Relaxed structures: I41/a SrMoO4(101) on Fm-3m SrF2(111)

2 cells of SrMoO4(101) on 5 of SrF2(111), with [11-1] along [1-21]; the film is strained by +4.5% and −1.8% in the plane and −0.8% along its normal. The learned potential PET-MAD placed the film on the substrate, for up to three pairs of terminations. DFT then relaxed up to 6 Å on each side of the interface, with the rest of the substrate held and the rest of the film rigid, and the same atoms of each slab alone.

The interface (60 F, 16 Mo, 64 O and 46 Sr atoms), relaxed in r2SCAN+rVV10:
186
Lattice="0 7.0715 0 -10.2068 -3.5358 0 0 0 51.84" pbc="T T F"
F -10.202 -3.534 6.709
F -8.161 0.002 6.709
F -4.078 0.002 6.709
F -6.12 3.538 6.709
F -2.037 3.538 6.709
Sr -8.164 -2.358 7.524
Sr -10.205 1.178 7.524
Sr -6.122 1.178 7.524
Sr -2.039 1.178 7.524
Sr -4.081 4.714 7.524
F -10.203 -1.179 8.363
F -6.12 -1.179 8.363
F -8.162 2.357 8.363
F -4.079 2.357 8.363
F -2.038 5.893 8.363
F -8.164 -2.356 10.001
F -10.205 1.18 10.001
F -6.123 1.18 10.001
F -2.04 1.18 10.001
F -4.081 4.716 10.001
Sr -6.126 -1.178 10.84
Sr -8.168 2.357 10.84
Sr -4.085 2.357 10.84
Sr -0.002 2.357 10.84
Sr -2.043 5.893 10.84
F -8.165 0 11.677
F -4.083 0 11.677
F 0 0 11.677
F -6.124 3.536 11.677
F -2.041 3.536 11.677
F -6.124 -1.179 13.344
F -8.165 2.357 13.344
F -4.083 2.357 13.344
F 0 2.357 13.344
F -2.041 5.893 13.344
Sr -8.165 0 14.177
Sr -4.083 0 14.177
Sr 0 0 14.177
Sr -6.124 3.536 14.177
Sr -2.041 3.536 14.177
F -8.165 -2.357 15.01
F -6.124 1.179 15.01
F -2.041 1.179 15.01
F -4.083 4.714 15.01
F 0 4.714 15.01
F -8.165 0 16.677
F -4.083 0 16.677
F 0 0 16.677
F -6.124 3.536 16.677
F -2.041 3.536 16.677
Sr -8.165 -2.357 17.511
Sr -6.124 1.179 17.511
Sr -2.041 1.179 17.511
Sr -4.083 4.714 17.511
Sr 0 4.714 17.511
F -6.124 -1.179 18.344
F -8.165 2.357 18.344
F -4.083 2.357 18.344
F 0 2.357 18.344
F -2.041 5.893 18.344
F -8.165 -2.357 20.011
F -6.124 1.179 20.011
F -2.041 1.179 20.011
F -4.083 4.714 20.011
F 0 4.714 20.011
Sr -0.007 2.336 20.798
Sr -8.163 2.389 20.845
Sr -2.024 5.902 20.848
Sr -6.104 -1.201 20.869
Sr -4.119 2.359 20.858
F -8.149 0.025 21.649
F -2.059 3.494 21.627
F -4.088 0.02 21.706
F -10.181 3.543 21.702
F -6.146 3.523 21.713
F -10.182 -1.174 23.25
F -2.013 5.841 23.256
F -6.038 -1.296 23.385
F -4.197 2.411 23.417
F -8.162 2.456 23.409
Sr -8.312 0.094 24.03
Sr -2.025 3.426 24.054
Sr -4.026 -0.041 24.176
Sr -10.174 -3.442 24.304
Sr -6.179 3.515 24.377
F -2.069 1.124 24.702
F -6.253 0.903 24.998
F -0.134 4.783 24.963
F -8.114 -2.036 25.111
F -3.499 4.872 25.311
O -0.794 2.672 26.728
O -5.899 4.173 26.796
O -0.103 -0.023 26.984
Sr -6.682 -0.477 27.07
Sr -1.612 5.023 27.065
O -5.14 1.528 27.43
O -8.141 1.503 27.633
O -3.047 -0.167 27.68
Mo -0.092 1.521 27.857
Mo -5.14 3.16 28.049
O -8.621 -1.512 28.223
O -3.465 3.728 28.284
O -0.299 4.357 29.049
O -5.396 -0.995 29.057
Mo -8.869 1.501 29.227
Mo -3.793 -0.231 29.259
O -1.015 1.417 29.376
O -6.082 3.202 29.559
O -9.031 3.123 29.934
O -3.924 1.354 30.057
O -7.816 0.534 30.288
O -2.713 5.847 30.265
Sr -7.386 -1.951 30.481
Sr -2.251 3.353 30.484
Sr -0.78 -0.074 31.616
Sr -5.886 1.693 31.669
O -5.363 -0.788 31.818
O -0.256 4.523 31.821
O -9.344 -1.609 32.136
O -4.241 3.695 32.136
O -2.074 1.925 32.545
O -7.177 3.693 32.545
Mo -9.47 -0.008 32.894
Mo -4.367 5.296 32.894
O -7.851 0.678 33.163
O -2.747 5.981 33.163
O -4.538 1.158 33.832
O -9.641 2.926 33.832
Mo -2.922 1.851 34.103
Mo -8.026 3.619 34.103
O -0.115 3.457 34.451
O -5.218 5.225 34.451
O -8.157 -1.853 34.862
O -3.054 3.451 34.862
O -1.927 0.869 35.193
O -7.03 2.637 35.193
Sr -6.503 0.168 35.327
Sr -1.4 5.471 35.327
Sr -10.121 -1.516 36.542
Sr -5.018 3.787 36.542
O -4.484 1.318 36.668
O -9.587 3.086 36.668
O -8.474 0.501 37.007
O -3.37 5.805 37.007
O -6.307 -1.268 37.416
O -1.203 4.035 37.416
Mo -3.497 0.334 37.764
Mo -8.6 2.102 37.764
O -1.877 1.02 38.033
O -6.981 2.788 38.033
O -8.771 -2.036 38.703
O -3.668 3.268 38.703
Mo -7.155 -1.343 38.973
Mo -2.052 3.961 38.973
O -4.348 0.263 39.321
O -9.451 2.031 39.321
O -7.287 0.257 39.732
O -2.184 5.561 39.732
O -1.057 2.979 40.064
O -6.16 4.747 40.064
Sr -0.529 0.51 40.197
Sr -5.633 2.278 40.197
Sr -4.137 -1.134 41.406
Sr -9.241 0.634 41.406
O -8.793 -1.859 41.566
O -3.689 3.444 41.566
O -2.5 0.848 41.851
O -7.604 2.616 41.851
O -5.446 0.771 42.412
O -0.342 6.074 42.412
Mo -2.625 2.456 42.592
Mo -7.728 4.224 42.592
O -0.988 3.14 42.785
O -6.092 4.908 42.785
O -8.056 0.242 43.675
O -2.953 5.546 43.675
Mo -6.351 0.746 43.951
Mo -1.247 6.049 43.951
O -8.446 -2.844 44.187
O -3.343 2.459 44.187
O -1.182 0.575 44.681
O -6.285 2.343 44.681
Sr -9.944 -0.959 44.759
Sr -4.841 4.344 44.759
O -5.665 -0.406 45.088
O -0.561 4.897 45.088

The strained slab of I41/a SrMoO4(101) alone (16 Mo, 64 O and 16 Sr atoms), relaxed in r2SCAN+rVV10:
96
Lattice="0 7.0715 0 -10.2068 -3.5358 0 0 0 32" pbc="T T F"
O -0.763 2.605 6.852
O -5.866 4.373 6.852
Sr -6.684 -0.374 7.169
Sr -1.581 4.93 7.169
O -5.244 1.631 7.27
O -0.141 6.935 7.27
O -3.081 -0.255 7.739
O -8.185 1.513 7.739
Mo -0.073 1.462 7.996
Mo -5.176 3.23 7.996
O -8.574 -1.57 8.268
O -3.471 3.734 8.268
O -5.439 -0.935 9.148
O -0.335 4.369 9.148
Mo -3.799 -0.255 9.334
Mo -8.902 1.513 9.334
O -0.981 1.442 9.533
O -6.084 3.21 9.533
O -3.922 1.356 10.069
O -9.025 3.124 10.069
O -7.84 0.525 10.361
O -2.737 5.829 10.361
Sr -7.389 -1.963 10.546
Sr -2.286 3.341 10.546
Sr -0.79 -0.071 11.709
Sr -5.893 1.697 11.709
O -5.369 -0.783 11.892
O -0.266 4.521 11.892
O -9.355 -1.61 12.208
O -4.251 3.694 12.208
O -2.084 1.924 12.617
O -7.188 3.692 12.617
Mo -9.481 -0.009 12.966
Mo -4.377 5.295 12.966
O -7.862 0.676 13.235
O -2.758 5.98 13.235
O -4.549 1.157 13.904
O -9.652 2.924 13.904
Mo -2.933 1.85 14.175
Mo -8.036 3.618 14.175
O -0.125 3.456 14.523
O -5.229 5.224 14.523
O -8.168 -1.854 14.934
O -3.065 3.45 14.934
O -1.938 0.868 15.265
O -7.041 2.635 15.265
Sr -6.514 0.167 15.399
Sr -1.41 5.47 15.399
Sr -10.132 -1.518 16.614
Sr -5.029 3.786 16.614
O -4.494 1.317 16.74
O -9.598 3.085 16.74
O -8.485 0.5 17.078
O -3.381 5.803 17.078
O -6.318 -1.27 17.488
O -1.214 4.034 17.488
Mo -3.507 0.333 17.836
Mo -8.611 2.101 17.836
O -1.888 1.018 18.105
O -6.991 2.786 18.105
O -8.782 -2.037 18.774
O -3.679 3.266 18.774
Mo -7.166 -1.344 19.045
Mo -2.063 3.96 19.045
O -4.359 0.262 19.393
O -9.462 2.03 19.393
O -7.298 0.256 19.804
O -2.195 5.56 19.804
O -1.068 2.977 20.136
O -6.171 4.745 20.136
Sr -0.54 0.509 20.269
Sr -5.644 2.277 20.269
Sr -4.148 -1.135 21.478
Sr -9.251 0.633 21.478
O -8.803 -1.861 21.638
O -3.7 3.443 21.638
O -2.511 0.847 21.923
O -7.615 2.615 21.923
O -5.457 0.77 22.484
O -0.353 6.073 22.484
Mo -2.636 2.455 22.663
Mo -7.739 4.223 22.663
O -0.999 3.139 22.858
O -6.102 4.906 22.858
O -8.067 0.241 23.747
O -2.963 5.545 23.747
Mo -6.362 0.745 24.023
Mo -1.258 6.048 24.023
O -8.457 -2.845 24.259
O -3.353 2.458 24.259
Sr -9.955 -0.96 24.831
O -1.192 0.574 24.753
O -6.296 2.341 24.753
Sr -4.852 4.343 24.831
O -5.676 -0.407 25.16
O -0.572 4.896 25.16
